Relaxed point defects in KBa3ZnTa3N8 (P21/c)

Each is one defect in a periodic cell, named by the atoms that it adds and removes. Nearby atoms may have rearranged, and its site needn't be the most stable one. Unless it was free, the lattice is the bulk crystal's, which may come from another functional.

Ta in place of one N atom (Ba24K8N63Ta25Zn8, charge -1, atomic moments summing to 0.6 μB), loosely relaxed in r2SCAN:
128
Lattice="11.8592 0 0.001 0 11.9212 0 -0.2414 0 16.3683" pbc="T T T"
N 3.041 3.54 0.029
N 11.767 4.055 0.301
N 5.612 8.534 0.36
Ba 4.213 10.848 0.567
N 11.556 7.961 0.698
Ba 10.359 10.778 0.667
Ba 4.242 6.154 1.098
Ta 7.297 8.874 1.101
Zn 7.322 3.49 1.172
Ta 0.158 6.017 1.243
Ba 9.297 6.041 1.187
N 7.502 10.852 1.235
Ta 1.487 8.634 1.257
N 1.373 10.714 1.324
Zn 1.643 3.796 1.521
N 1.584 1.784 2.243
N 7.482 1.788 2.209
N 6.617 4.966 2.246
Ba 4.551 2.873 2.539
Ba 10.442 2.876 2.581
Ta 7.12 0.042 2.802
N 7.527 7.936 2.848
Ta 1.196 0.031 2.859
N 11.107 0.035 3.106
N 2.06 8.141 3.092
N 5.166 11.875 3.051
Ta 1.648 6.244 3.388
K 10.175 8.89 3.423
K 4.527 8.914 3.538
Ta 7.361 6.1 3.578
N 3.491 5.446 3.756
N 9.114 5.382 3.983
N 8.173 11.499 4.428
N 2.286 11.533 4.481
Ta 10.043 0.168 4.744
K 7.442 2.977 4.71
Ta 4.182 0.104 4.754
K 1.678 3.003 4.761
N 0.638 6.193 5.094
N 10.061 2.051 5.232
N 6.358 6.18 5.247
N 4.316 1.978 5.27
Ta 10.517 6.049 5.267
Ta 4.411 6.01 5.41
Ba 1.272 8.856 5.662
Ba 7.135 8.889 5.724
N 10.028 7.749 5.929
N 3.917 7.71 6.067
N 5.013 10.933 6.067
N 10.838 11.088 6.12
N 4.173 4.793 6.938
N 10.311 4.88 6.854
Ta 10.456 2.886 6.985
Zn 10.143 9.487 6.974
Ba 1.325 0.167 7.092
Ba 7.323 0.252 7.054
Ta 4.507 2.842 7.056
Zn 4.204 9.434 7.061
Ba 1.438 5.042 7.45
Ba 7.491 5.008 7.48
N 0.374 2.622 7.565
N 6.285 2.671 7.679
N 8.445 9.676 8.064
N 2.558 9.774 8.163
N 3.382 2.095 8.407
N 9.312 2.2 8.354
N 11.431 9.355 8.566
Ba 10.208 6.989 8.719
N 5.521 9.194 8.654
Ba 4.219 6.894 8.823
Zn 1.617 2.436 9.25
Zn 7.577 2.426 9.288
Ta 1.25 9.065 9.343
Ba 4.394 11.61 9.295
Ba 10.205 11.64 9.35
N 1.42 7.072 9.356
Ta 7.247 8.992 9.377
N 7.519 7.017 9.489
N 0.72 0.935 10.231
N 6.813 0.857 10.229
N 1.537 4.17 10.296
N 7.608 4.083 10.394
Ba 10.633 3.075 10.642
Ba 4.751 2.949 10.713
Ta 1.128 5.907 10.892
Ta 7.167 5.801 10.99
N 5.202 5.739 11.144
N 11.022 5.871 11.139
N 1.329 9.884 11.161
N 7.495 9.87 11.166
K 4.009 8.917 11.606
Ta 1.5 11.776 11.578
K 10.169 9 11.749
Ta 7.501 11.758 11.664
N 3.406 0.343 11.828
N 9.345 0.419 12.112
N 2.272 6.49 12.394
K 1.575 2.847 12.738
N 8.143 6.191 12.68
Ta 4.081 5.821 12.75
K 7.82 2.911 12.906
Ta 10.095 5.845 12.865
N 6.382 0.038 13.268
N 0.553 0.107 13.286
N 4.017 4.007 13.46
Ta 4.421 11.842 13.491
N 10.462 4.06 13.608
Ta 10.5 0.03 13.698
Ba 6.941 9.025 13.847
N 10.941 7.151 13.913
Ba 1.099 9.152 13.911
N 4.889 6.999 13.977
N 4.117 10.093 14.08
N 10.261 10.206 14.379
Ba 1.244 5.563 14.892
N 3.95 1.029 15.029
Ba 6.853 5.607 15.048
Zn 4.107 8.366 15.137
Ta 4.152 3.002 15.182
N 10.274 1.226 15.268
Zn 10.095 8.245 15.27
Ta 10.279 3.25 15.415
Ba 7.313 1.051 15.753
Ba 1.266 1.204 15.936
N 5.791 3.306 16.019
N 8.628 3.635 16.243
N 2.472 8.321 16.219
N 8.334 8.271 16.175

Ta in place of one N atom (Ba24K8N63Ta25Zn8, charge -3, atomic moments summing to 0.6 μB), loosely relaxed in r2SCAN:
128
Lattice="11.8592 0 0.001 0 11.9212 0 -0.2414 0 16.3683" pbc="T T T"
N 2.621 8.346 0.013
N 5.603 8.548 0.486
N 11.512 8.519 0.561
Ba 10.248 10.936 0.587
Ba 4.271 10.92 0.775
N 1.217 11.009 0.866
Ba 4.446 6.028 1.005
Ba 10.37 6.203 1.111
Ta 7.335 8.879 1.133
Zn 7.412 3.612 1.162
Zn 1.588 3.679 1.213
Ta 1.34 9.05 1.241
N 7.475 10.866 1.198
N 1.126 5.503 1.86
N 7.579 1.879 2.127
N 6.776 5.189 2.116
N 1.738 1.935 2.199
Ba 10.463 2.901 2.379
Ta 1.085 0.134 2.599
Ba 4.431 2.698 2.593
Ta 7.251 0.13 2.766
N 10.985 0.327 2.827
N 7.591 8.094 2.953
N 5.333 0.101 3.105
N 1.72 8.335 3.19
K 4.712 8.604 3.311
Ta 1.728 6.328 3.422
Ta 7.588 6.22 3.464
K 10.18 9.104 3.581
N 9.441 5.579 3.717
N 3.568 5.703 3.703
Ta 1.968 10.088 4.193
N 8.361 11.643 4.337
K 7.494 3.055 4.643
Ta 10.218 0.305 4.704
K 1.427 2.858 4.78
Ta 4.271 11.866 4.765
N 0.584 5.809 4.949
N 10.113 2.19 5.115
N 6.557 6.045 5.144
N 4.011 1.86 5.254
Ta 10.517 5.98 5.328
Ta 4.603 6.004 5.378
N 10.257 7.738 5.981
Ba 6.925 8.809 6.006
N 4.209 7.716 6.055
N 5.267 10.995 6.146
Zn 3.712 9.694 6.345
Ba 1.182 8.146 6.361
N 10.432 11.445 6.467
N 4.268 4.764 6.843
N 10.174 4.846 6.897
Ba 7.588 0.203 6.957
Ta 4.418 2.761 6.972
Ta 10.37 2.858 6.99
Zn 10.198 9.555 6.955
Ba 1.196 11.89 7.099
N 6.184 2.47 7.607
N 0.247 2.567 7.646
Ba 1.559 4.804 7.601
Ba 7.391 4.846 7.606
N 8.578 9.495 8.163
N 9.142 2.277 8.332
N 3.228 2.22 8.354
N 2.705 9.604 8.375
N 11.578 9.371 8.537
Ba 10.198 6.999 8.741
Ba 4.248 7.138 8.75
N 5.689 9.218 8.831
Ba 4.53 11.54 8.961
Zn 1.496 2.303 9.288
Zn 7.402 2.32 9.303
Ba 10.2 11.612 9.314
N 7.52 6.916 9.525
N 1.451 7.026 9.458
Ta 7.37 8.92 9.521
Ta 1.3 9.034 9.505
N 0.664 0.838 10.266
N 6.725 0.751 10.262
N 1.38 4.092 10.333
N 7.241 4.028 10.392
Ba 4.57 2.89 10.686
Ba 10.527 3.015 10.652
Ta 1.079 5.837 10.977
Ta 7.005 5.792 11.025
N 10.982 5.941 11.21
N 5.068 6.042 11.274
N 1.311 9.849 11.327
N 7.642 9.811 11.299
K 4.039 8.943 11.621
Ta 1.505 11.772 11.634
Ta 7.5 11.713 11.683
K 10.231 8.883 11.769
N 3.4 0.355 11.913
N 9.315 0.508 12.002
N 2.119 6.168 12.624
N 8.064 6.149 12.668
K 7.497 2.941 12.909
K 1.458 3.067 12.919
Ta 4.023 5.742 12.911
Ta 9.991 5.765 12.897
N 0.495 0.144 13.297
N 4.196 3.841 13.297
N 6.38 11.843 13.308
N 10.195 3.891 13.353
Ta 10.405 0.034 13.582
Ta 4.425 11.831 13.563
Ba 6.867 9.02 13.876
Ba 1.055 9.318 14.089
N 10.733 6.9 14.214
N 4.048 10.086 14.162
N 10.127 10.192 14.196
N 4.686 6.79 14.345
N 4.111 1.084 15.108
N 10.023 1.177 15.125
Ta 4.26 3.08 15.139
Ta 10.185 3.165 15.205
Ba 7.121 5.775 15.246
Zn 10.019 8.422 15.219
Ba 1.183 5.929 15.33
Zn 4.044 8.404 15.291
Ba 1.31 1.246 15.732
Ba 7.222 1.091 15.751
N 5.897 3.445 15.965
N -0.089 3.547 16.124
N 8.291 8.205 16.169
N 2.913 3.764 16.29
N 8.805 3.826 16.331

Ta in place of one N atom (Ba24K8N63Ta25Zn8, charge -5, atomic moments summing to 0.6 μB), loosely relaxed in r2SCAN:
128
Lattice="11.8592 0 0.001 0 11.9212 0 -0.2414 0 16.3683" pbc="T T T"
N 2.649 8.365 0.157
N 5.608 8.528 0.505
N 11.495 8.566 0.627
Ba 10.211 10.956 0.586
N 1.203 11.027 0.692
Ba 4.267 10.953 0.849
Ba 4.405 6.025 1.02
Ba 10.412 6.213 1.112
Ta 7.328 8.888 1.15
Zn 7.422 3.616 1.177
Zn 1.591 3.728 1.168
N 7.437 10.875 1.194
Ta 1.33 9.09 1.363
N 1.145 5.551 1.8
N 7.647 1.892 2.124
N 1.747 1.968 2.11
N 6.781 5.224 2.074
Ta 1.075 0.137 2.444
Ba 10.478 2.919 2.375
Ba 4.398 2.703 2.616
Ta 7.276 0.148 2.766
N 10.983 0.367 2.765
N 7.593 8.1 2.974
N 5.373 0.172 3.135
K 4.598 8.555 3.265
Ta 7.596 6.214 3.45
Ta 1.712 6.302 3.431
N 1.599 8.295 3.357
K 10.238 9.068 3.56
N 9.439 5.545 3.697
N 3.582 5.718 3.717
Ta 1.952 10.236 4.152
N 8.412 11.601 4.303
K 7.505 3.052 4.647
Ta 10.275 0.278 4.671
K 1.421 2.723 4.778
Ta 4.292 11.899 4.799
N 0.55 5.712 4.918
N 10.132 2.156 5.107
N 6.587 5.982 5.132
N 4.052 1.925 5.254
Ta 10.502 5.943 5.322
Ta 4.635 5.972 5.387
N 10.237 7.71 5.952
Ba 6.923 8.801 5.958
N 4.294 7.697 6.055
Zn 3.701 9.648 6.183
N 5.264 10.996 6.181
Ba 1.209 8.047 6.331
N 10.436 11.417 6.453
Ba 7.615 0.196 6.9
N 4.282 4.782 6.894
N 10.143 4.8 6.889
Zn 10.201 9.524 6.929
Ta 4.437 2.778 6.986
Ta 10.375 2.819 6.986
Ba 1.194 11.81 7.105
N 0.263 2.54 7.617
N 6.217 2.472 7.59
Ba 1.529 4.798 7.571
Ba 7.398 4.851 7.612
N 8.556 9.487 8.124
N 9.168 2.22 8.347
N 3.255 2.198 8.367
N 2.681 9.583 8.403
N 11.561 9.337 8.537
Ba 10.231 6.98 8.728
Ba 4.234 7.142 8.741
N 5.686 9.193 8.914
Ba 4.524 11.491 8.888
Zn 1.498 2.289 9.256
Zn 7.412 2.297 9.288
Ba 10.196 11.573 9.299
N 7.564 6.902 9.538
N 1.459 7.014 9.485
Ta 7.396 8.907 9.526
Ta 1.278 9.016 9.524
N 6.7 0.746 10.267
N 0.66 0.838 10.261
N 1.332 4.071 10.313
N 7.234 4.016 10.394
Ba 4.593 2.832 10.675
Ba 10.527 2.987 10.663
Ta 1.067 5.813 10.981
Ta 7.003 5.786 11.023
N 10.974 5.956 11.237
N 5.072 6.078 11.269
N 7.728 9.815 11.288
N 1.268 9.855 11.348
Ta 1.482 11.776 11.64
K 3.963 8.921 11.663
Ta 7.504 11.71 11.677
K 10.322 8.877 11.821
N 3.379 0.352 11.943
N 9.297 0.548 12.005
N 2.131 6.064 12.624
N 8.034 6.149 12.682
K 7.465 2.954 12.923
K 1.502 3.091 12.916
Ta 4.048 5.73 12.908
Ta 9.96 5.764 12.911
N 0.46 0.213 13.286
N 4.306 3.832 13.273
N 10.145 3.884 13.328
N 6.377 11.805 13.304
Ta 10.38 0.07 13.589
Ta 4.422 11.827 13.579
Ba 6.858 9.006 13.87
N 4.024 10.093 14.2
N 10.127 10.222 14.212
N 4.655 6.819 14.34
N 10.671 6.872 14.27
Ba 1.085 9.539 14.327
N 4.125 1.1 15.109
N 9.993 1.212 15.127
Ta 4.281 3.097 15.125
Ta 10.167 3.2 15.194
Ba 7.101 5.799 15.298
Ba 1.188 6.029 15.333
Zn 10.027 8.443 15.255
Zn 4.029 8.418 15.351
Ba 1.313 1.321 15.692
Ba 7.209 1.092 15.761
N 5.894 3.444 15.994
N -0.097 3.611 16.08
N 2.903 3.826 16.205
N 8.276 8.231 16.166
N 8.798 3.868 16.325

Ta in place of one K atom (Ba24K7N64Ta25Zn8, charge +4), loosely relaxed in r2SCAN:
128
Lattice="11.8592 0 0.001 0 11.9212 0 -0.2414 0 16.3683" pbc="T T T"
N 8.561 8.193 0.023
N 11.554 8.616 0.264
N 3.519 3.732 0.359
N 5.629 8.699 0.368
Ba 10.27 10.894 0.572
Ba 4.39 10.986 0.826
Zn 7.92 3.544 0.932
Ba 10.354 6.229 1.104
Ba 4.531 6.314 1.11
Ta 1.355 8.815 1.108
Ta 7.289 8.87 1.244
N 1.592 10.795 1.197
N 7.597 10.84 1.416
Zn 1.988 3.489 1.495
N 7.129 5.16 1.74
N 0.855 4.997 1.937
N 1.414 1.755 2.041
N 7.836 1.905 2.115
Ba 10.706 2.853 2.518
Ta 1.212 0.004 2.738
Ba 5.163 3.129 2.688
Ta 7.351 0.221 2.853
N 1.411 7.961 2.908
N 7.329 7.97 3.039
N 5.401 0.353 3.065
N 11.151 11.774 3.114
Ta 7.573 6.057 3.35
Ta 1.558 6.089 3.361
K 4.09 8.924 3.524
K 10.036 8.95 3.465
N 3.439 5.613 3.657
N 9.44 5.597 3.785
N 2.385 11.515 4.264
Ta 4.23 0.212 4.643
N 8.299 11.782 4.568
K 1.633 3.046 4.654
Ta 10.236 0.158 4.828
N 6.399 5.438 4.818
K 7.927 2.964 4.856
N 0.576 5.907 5.069
Ta 4.545 5.904 5.278
N 4.083 2.01 5.35
N 10.66 1.995 5.353
Ta 10.496 5.999 5.402
Ba 0.976 8.877 5.558
Ba 7.066 8.869 5.669
N 4.492 7.677 5.905
N 4.985 10.962 5.905
N 10.13 7.732 6.062
N 10.974 10.945 6.147
Ba 1.434 0.343 6.841
Zn 4.188 9.436 6.844
N 4.02 4.854 6.865
N 10.192 4.823 6.958
Ba 7.149 0.213 7.129
Ta 4.322 2.902 7.09
Ta 10.438 2.852 7.142
Zn 10.115 9.46 7.098
Ba 7.387 4.955 7.519
Ba 1.371 4.992 7.62
N 6.047 2.714 7.802
N 2.433 9.551 7.771
N 9.02 2.16 8.191
N 0.128 2.6 8.197
N 8.477 9.759 8.208
N 3.113 2.222 8.442
N 5.461 9.345 8.465
Ba 4.276 6.958 8.706
N 11.435 9.271 8.746
Ba 10.118 6.97 8.875
Ba 10.336 11.691 9.231
Zn 7.413 2.427 9.31
Ta 1.363 9.07 9.258
Ta 7.093 9.061 9.333
Ba 4.195 11.516 9.288
N 7.23 7.065 9.418
Zn 1.516 2.359 9.555
N 1.584 7.063 9.646
N 6.512 0.919 10.247
N 7.432 4.201 10.367
Ba 4.703 3.106 10.552
N 1.89 10.437 10.645
Ba 10.288 3.061 10.757
N 1.786 4.114 11.044
Ta 7 5.933 10.998
N 6.989 9.869 11.148
N 0.711 1.565 11.203
Ta 1.176 5.979 11.204
N 5.062 5.831 11.412
N 11.092 5.931 11.363
K 9.731 8.924 11.579
Ta 7.28 11.733 11.571
K 4.081 8.826 11.734
N 9.232 0.174 11.765
Ta 1.463 11.877 11.887
N 8.111 6.594 12.512
Ta 1.831 2.887 12.616
N 2.944 1.035 12.672
N 2.174 6.654 12.734
K 7.112 2.917 12.885
Ta 9.859 5.807 12.916
Ta 3.909 5.732 13.007
N 6.273 0.075 13.259
N 9.498 3.913 13.304
N 0.285 11.331 13.304
Ta 10.209 11.667 13.43
N 3.558 3.784 13.509
Ta 4.38 0.05 13.748
Ba 6.891 9.118 13.945
N 0.554 3.129 14.032
Ba 0.884 8.8 14.003
N 9.579 10.055 14.157
N 3.936 10.2 14.197
N 4.714 6.67 14.409
N 10.617 6.658 14.411
Ta 10.406 3.043 14.744
N 10.025 1.125 14.826
Ba 7.231 5.81 15.226
Zn 9.877 8.335 15.194
Zn 4.026 8.439 15.23
Ta 4.357 3.068 15.313
N 4.289 1.078 15.386
Ba 1.29 5.541 15.397
Ba 1.383 0.88 15.623
Ba 7.338 0.94 15.722
N 6.182 3.368 15.686
N 9.602 3.699 16.35
N 2.369 8.068 16.255

Ta in place of one K atom (Ba24K7N64Ta25Zn8, charge +3, atomic moments summing to 0.5 μB), loosely relaxed in r2SCAN:
128
Lattice="11.8592 0 0.001 0 11.9212 0 -0.2414 0 16.3683" pbc="T T T"
N 8.538 8.165 0.021
N 3.381 3.699 0.269
N 11.531 8.617 0.308
N 5.601 8.676 0.396
Ba 10.271 10.899 0.598
Ba 4.352 10.968 0.777
Zn 7.771 3.571 1.024
Ba 10.382 6.208 1.092
Ba 4.486 6.269 1.058
Ta 1.357 8.813 1.097
Ta 7.273 8.866 1.243
N 1.573 10.8 1.187
N 7.583 10.843 1.393
Zn 1.886 3.499 1.465
N 6.963 5.15 1.851
N 0.804 4.987 2.02
N 1.462 1.755 2.119
N 7.727 1.901 2.155
Ba 10.665 2.832 2.479
Ba 5.018 3.054 2.647
Ta 1.222 11.912 2.75
Ta 7.3 0.193 2.856
N 1.468 7.953 2.892
N 5.345 0.287 3.045
N 7.327 8.001 3.052
N 11.154 11.787 3.119
Ta 1.576 6.089 3.386
Ta 7.543 6.092 3.389
K 4.154 8.892 3.498
K 10.008 8.96 3.471
N 3.456 5.572 3.674
N 9.425 5.622 3.778
N 2.375 11.445 4.284
Ta 4.22 0.152 4.646
N 8.288 11.778 4.554
K 1.611 3.043 4.668
Ta 10.221 0.172 4.824
K 7.872 2.983 4.827
N 6.437 5.61 4.953
N 0.579 5.963 5.087
N 10.607 2.025 5.313
Ta 4.529 5.915 5.314
N 4.091 1.957 5.356
Ta 10.492 6.024 5.398
Ba 1.001 8.896 5.535
Ba 7.036 8.797 5.721
N 4.374 7.676 5.948
N 5.025 10.899 5.874
N 10.121 7.752 6.069
N 10.964 10.978 6.16
Ba 1.455 0.333 6.846
N 4.038 4.824 6.883
N 10.206 4.837 6.948
Zn 4.16 9.454 6.883
Ba 7.154 0.199 7.117
Ta 4.358 2.869 7.084
Ta 10.45 2.863 7.119
Zn 10.119 9.486 7.109
Ba 7.424 4.948 7.539
Ba 1.388 5.011 7.599
N 6.093 2.701 7.787
N 2.401 9.628 7.78
N 0.186 2.605 8.1
N 9.065 2.156 8.202
N 8.464 9.775 8.202
N 3.183 2.156 8.439
N 5.447 9.347 8.508
Ba 4.286 6.948 8.733
N 11.414 9.301 8.792
Ba 10.127 6.979 8.878
Zn 7.471 2.424 9.32
Ta 1.355 9.074 9.261
Ba 10.343 11.738 9.25
N 7.26 7.082 9.421
Ta 7.103 9.078 9.35
Ba 4.198 11.52 9.37
Zn 1.549 2.364 9.481
N 1.577 7.065 9.594
N 6.554 0.935 10.266
N 7.47 4.208 10.375
Ba 4.756 3.109 10.541
N 1.925 10.34 10.708
Ba 10.384 3.061 10.863
N 1.771 4.113 10.893
Ta 7.035 5.943 11
N 0.768 1.47 11.075
Ta 1.191 5.972 11.156
N 7.046 9.891 11.165
N 5.095 5.843 11.38
N 11.116 5.963 11.364
K 9.772 8.956 11.596
Ta 7.322 11.761 11.599
K 4.116 8.809 11.742
N 9.262 0.243 11.826
Ta 1.489 11.828 11.877
Ta 1.885 2.855 12.469
N 8.121 6.604 12.526
N 3.01 0.973 12.58
N 2.205 6.63 12.685
K 7.179 2.955 12.911
Ta 9.89 5.843 12.932
Ta 3.946 5.734 12.976
N 6.312 0.103 13.277
N 0.299 11.341 13.315
N 3.598 3.785 13.433
N 9.578 3.978 13.355
Ta 10.24 11.7 13.489
Ta 4.406 0.038 13.731
N 0.577 3.086 13.756
Ba 0.887 8.781 13.99
Ba 6.906 9.121 13.96
N 9.597 10.079 14.186
N 4.001 10.179 14.179
N 4.74 6.678 14.384
N 10.644 6.684 14.439
N 10.133 1.127 14.938
Ta 10.35 3.081 14.899
Ba 7.263 5.77 15.229
Zn 4.031 8.424 15.216
Zn 9.878 8.355 15.22
Ta 4.293 3.06 15.266
Ba 1.29 5.432 15.253
N 4.264 1.071 15.358
Ba 1.342 0.985 15.612
Ba 7.356 1.023 15.747
N 6.076 3.406 15.732
N 2.347 8.078 16.21
N 9.273 3.665 16.355

Ta in place of one Ba atom (Ba23K8N64Ta25Zn8, charge +3), loosely relaxed in r2SCAN:
128
Lattice="11.8592 0 0.001 0 11.9212 0 -0.2414 0 16.3683" pbc="T T T"
N 9.501 3.848 0.222
N 3.451 3.496 0.257
N 11.233 8.681 0.648
N 5.322 8.682 0.652
Ba 10.292 11.101 0.712
Ba 4.445 11.171 0.722
Ba 4.241 6.152 0.97
Ta 7.21 8.827 1.046
Ta 1.176 8.626 1.051
N 1.686 10.581 1.15
Zn 7.735 3.45 1.16
N 7.512 10.791 1.229
Zn 1.848 3.564 1.325
Ba 10.55 6.13 1.269
N 6.812 5.044 1.945
N 1.507 1.637 2.001
N 7.869 1.755 2.214
N 0.766 4.709 2.395
Ba 10.666 2.727 2.622
Ba 4.948 3.004 2.632
Ta 1.322 11.815 2.717
Ta 7.343 0.045 2.812
N 1.304 7.82 2.802
N 7.607 7.983 2.774
N 5.418 0.125 3.159
N 11.29 11.749 3.181
Ta 7.561 6.118 3.324
K 10.118 8.909 3.439
K 3.943 8.971 3.388
Ta 1.56 6.001 3.524
N 9.403 5.515 3.737
N 3.476 5.627 3.722
N 2.431 11.488 4.302
N 8.369 11.378 4.402
Ta 4.245 0.213 4.747
K 1.556 2.832 4.722
K 7.763 3.109 4.717
Ta 10.219 0.025 4.824
N 6.472 6.033 4.963
N 4.202 2.098 5.2
N 0.57 5.973 5.211
N 10.21 1.905 5.338
Ta 4.545 6.103 5.327
Ta 10.446 5.972 5.378
Ba 6.99 8.911 5.518
Ba 1.035 8.815 5.73
N 10.055 7.692 5.99
N 4.216 7.85 5.967
N 10.965 10.924 6.224
N 4.937 11.14 6.194
Ba 7.377 0.327 6.917
N 10.02 4.797 6.881
N 4.285 4.94 6.89
Ta 4.446 2.949 6.986
Zn 10.027 9.368 7.04
Ta 10.361 2.848 7.098
Zn 4.14 9.569 7.078
Ba 1.411 0.238 7.159
Ba 7.294 5.048 7.514
Ba 1.514 4.978 7.617
N 6.156 2.636 7.724
N 0.237 2.72 7.787
N 8.259 9.764 7.851
N 2.378 9.571 8.088
N 3.191 2.344 8.276
N 9.177 2.155 8.437
N 11.27 9.074 8.733
Ba 4.181 7.047 8.772
N 5.367 9.407 8.786
Ba 10.068 6.778 8.871
Ba 4.505 11.892 9.222
Zn 7.428 2.498 9.336
Ta 7.161 9.113 9.263
Ba 10.143 11.509 9.299
Zn 1.528 2.429 9.352
N 7.259 7.111 9.409
Ta 1.157 8.939 9.418
N 1.488 6.982 9.728
N 0.739 0.764 10.056
N 7.273 4.29 10.363
N 6.638 1.086 10.475
N 1.594 4.072 10.538
Ba 4.561 3.228 10.623
Ba 10.516 2.861 10.761
N 7.69 10.038 10.943
Ta 6.957 6.027 10.988
Ta 1.109 5.745 11.179
N 1.271 9.833 11.206
N 11.011 5.641 11.304
N 5.012 6.138 11.445
K 3.998 9.008 11.486
Ta 1.505 11.742 11.495
K 10.161 8.979 11.706
Ta 7.481 11.826 11.669
N 3.41 0.275 11.816
N 9.291 0.584 12.121
N 8.216 6.608 12.459
K 7.197 2.955 12.816
Ta 9.92 5.828 12.892
K 1.801 2.896 13.006
Ta 4.051 5.795 13.135
N 1.966 6.04 13.067
N 0.523 0.167 13.171
N 6.356 11.639 13.287
N 4.397 3.948 13.502
Ta 4.403 11.751 13.477
Ta 10.485 0.105 13.611
N 9.536 4.07 13.55
Ba 6.981 8.906 13.598
Ba 1.086 9.361 13.917
N 10.97 6.921 14.212
N 3.853 10.064 14.164
N 10.164 10.276 14.288
N 4.854 6.806 14.496
Ta 0.793 6.044 14.734
N 4.106 1.074 14.939
N 10.377 1.363 15.147
Ta 10.37 3.363 15.166
Zn 4.321 8.523 15.22
Ta 4.452 2.987 15.265
Ba 7.247 5.577 15.279
Zn 9.901 8.521 15.293
N 0.29 4.256 15.363
Ba 7.424 0.873 15.622
Ba 1.425 1.111 15.744
N 6.19 3.112 15.957
N 1.561 7.302 15.995
N 8.061 8.156 15.976

Ta in place of one Ba atom (Ba23K8N64Ta25Zn8, charge +2, atomic moments summing to 0.6 μB), loosely relaxed in r2SCAN:
128
Lattice="11.8592 0 0.001 0 11.9212 0 -0.2414 0 16.3683" pbc="T T T"
N 9.496 3.833 0.204
N 3.464 3.492 0.266
N 5.299 8.708 0.664
N 11.225 8.669 0.678
Ba 10.278 11.066 0.692
Ba 4.437 11.191 0.729
Ba 4.188 6.17 0.921
Ta 1.182 8.621 1.013
Ta 7.185 8.846 1.062
N 1.672 10.592 1.124
Zn 7.729 3.466 1.155
Ba 10.627 6.094 1.23
N 7.492 10.812 1.244
Zn 1.83 3.559 1.289
N 6.81 5.057 1.942
N 1.487 1.63 1.982
N 7.867 1.774 2.222
N 0.79 4.686 2.423
Ba 10.667 2.707 2.59
Ba 4.936 3.046 2.651
Ta 1.307 11.807 2.697
Ta 7.333 0.067 2.822
N 1.382 7.787 2.756
N 7.568 8.003 2.798
N 5.409 0.16 3.171
N 11.276 11.738 3.169
Ta 7.566 6.129 3.317
K 10.109 8.897 3.414
K 3.969 8.96 3.382
Ta 1.59 5.991 3.533
N 9.421 5.543 3.707
N 3.503 5.603 3.738
N 2.425 11.474 4.279
N 8.364 11.396 4.411
K 1.524 2.828 4.72
K 7.788 3.127 4.715
Ta 10.223 0.029 4.819
Ta 4.225 0.218 4.75
N 6.492 6.007 4.97
N 4.155 2.099 5.222
N 0.585 6 5.216
N 10.241 1.911 5.321
Ta 4.565 6.093 5.34
Ta 10.457 5.986 5.356
Ba 6.997 8.902 5.525
Ba 1.048 8.835 5.713
N 10.062 7.706 5.968
N 4.244 7.846 5.967
N 10.975 10.932 6.219
N 4.92 11.14 6.195
N 10.019 4.799 6.85
Ba 7.369 0.323 6.913
N 4.285 4.945 6.913
Ta 4.428 2.952 7.004
Zn 10.038 9.372 7.037
Ta 10.363 2.854 7.086
Zn 4.145 9.562 7.086
Ba 1.406 0.247 7.189
Ba 7.298 5.03 7.534
N 6.142 2.62 7.724
Ba 1.5 4.998 7.659
N 0.23 2.734 7.801
N 8.266 9.766 7.849
N 2.381 9.536 8.084
N 3.18 2.359 8.307
N 9.158 2.16 8.406
N 11.268 9.083 8.732
Ba 4.184 7.047 8.801
N 5.372 9.409 8.794
Ba 10.065 6.784 8.858
Ba 4.507 11.897 9.237
Zn 7.42 2.491 9.339
Ta 7.17 9.112 9.264
Ba 10.145 11.506 9.312
Zn 1.514 2.451 9.389
N 7.279 7.114 9.41
Ta 1.152 8.927 9.424
N 1.472 6.983 9.783
N 0.741 0.757 10.048
N 7.266 4.282 10.358
N 6.639 1.079 10.477
Ba 4.553 3.25 10.647
N 1.566 4.071 10.591
Ba 10.497 2.88 10.757
N 7.707 10.036 10.939
Ta 6.991 6.026 11
N 10.929 5.638 11.18
Ta 1.056 5.739 11.246
N 1.276 9.84 11.199
N 5.052 6.161 11.46
K 3.978 8.99 11.505
Ta 1.508 11.743 11.495
K 10.151 8.94 11.718
Ta 7.486 11.82 11.673
N 3.414 0.278 11.816
N 9.293 0.578 12.118
N 8.238 6.581 12.477
K 7.194 2.961 12.818
Ta 9.983 5.788 12.871
K 1.807 2.899 13.031
Ta 4.083 5.817 13.148
N 2.052 6.112 13.061
N 0.525 0.158 13.169
N 6.364 11.632 13.29
N 4.394 3.95 13.507
N 9.548 4.028 13.524
Ta 4.411 11.753 13.476
Ta 10.486 0.09 13.609
Ba 6.993 8.887 13.599
Ba 1.085 9.319 13.903
N 3.851 10.071 14.158
N 10.881 6.94 14.273
N 10.154 10.267 14.29
N 4.89 6.823 14.52
Ta 0.733 5.997 14.655
N 4.118 1.076 14.938
N 10.383 1.339 15.15
Ta 10.375 3.345 15.151
Zn 4.317 8.538 15.22
Ta 4.462 2.991 15.265
Ba 7.291 5.595 15.268
Zn 9.91 8.481 15.297
N 0.287 4.233 15.415
Ba 7.426 0.882 15.624
Ba 1.42 1.09 15.731
N 6.203 3.121 15.946
N 1.515 7.32 15.926
N 8.044 8.198 15.996
